Relaxed point defects in CuGaGeS4 (I-4)

Each is one defect in a periodic cell, named by the atoms that it adds and removes. Nearby atoms may have rearranged, and its site needn't be the most stable one. Unless it was free, the lattice is the bulk crystal's, which may come from another functional.

One S vacancy (Cu9Ga9Ge9S35), relaxed in r2SCAN+rVV10:
62
Lattice="0 0 -9.9946 7.9518 -7.9518 -4.9973 -15.9035 0 9.9946" pbc="T T T"
S 6.548 -6.712 -13.662
S 3.943 -6.621 -11.304
Cu 0.007 -5.275 -9.994
Cu 5.249 -5.262 -10.007
S 1.321 -6.616 -8.691
S -1.343 -3.961 -8.703
S 3.929 -3.972 -8.679
Ge 5.336 -7.924 -7.534
Ge -0.007 -2.633 -7.501
S -1.346 -6.63 -6.309
S 3.988 -6.624 -6.306
S -3.982 -4.009 -6.255
S 1.327 -3.982 -6.32
S -1.34 -1.3 -6.322
Cu 7.933 -7.932 -4.999
Ga -0.003 -5.309 -5.017
Ga 5.314 -5.314 -4.959
Cu -2.643 -2.637 -5.003
Cu 2.624 -2.63 -5.009
Ga -5.323 -0.005 -5.002
Ga -5.333 -5.325 -4.925
Cu -7.911 -2.804 -4.865
S -3.985 -6.675 -3.653
S 1.313 -6.636 -3.7
S -1.312 -3.972 -3.709
S -9.271 -1.37 -3.679
S -3.969 -1.311 -3.704
S -6.692 -4.195 -3.513
Ge -2.632 -5.314 -2.508
Ge 2.625 -5.275 -2.505
Ge -7.952 -0.013 -2.497
Ge -7.948 -5.671 -2.206
S -3.964 -3.906 -1.368
S -11.964 -1.313 -1.352
S -1.284 -1.326 -1.351
S -1.291 -6.629 -1.303
S -9.282 -4.031 -1.346
S 1.293 -3.919 -1.319
S -6.613 -1.344 -1.311
Ga -7.962 -7.664 -0.288
Ga -7.975 -2.698 -0.054
Ga -13.262 -2.615 0.003
Ga -2.633 -2.594 -0.015
Cu -10.622 -0.022 -0.013
Cu -5.298 0 -0.009
Cu -4.957 -5.028 0.241
S -3.912 -6.636 1.293
S -9.27 -6.546 1.26
S -6.647 -4.021 1.294
S -14.577 -1.273 1.325
S -9.266 -1.349 1.272
S -3.992 -1.32 1.324
Ge -5.346 -7.908 2.455
Ge -10.584 -2.677 2.492
Ge -5.304 -2.683 2.52
S -6.656 -6.594 3.691
S -9.258 -4.01 3.709
S -11.909 -1.331 3.68
S -6.656 -1.42 3.772
Ga -10.559 -0.038 4.978
S -14.61 -1.116 6.056
S -11.947 -3.947 6.291
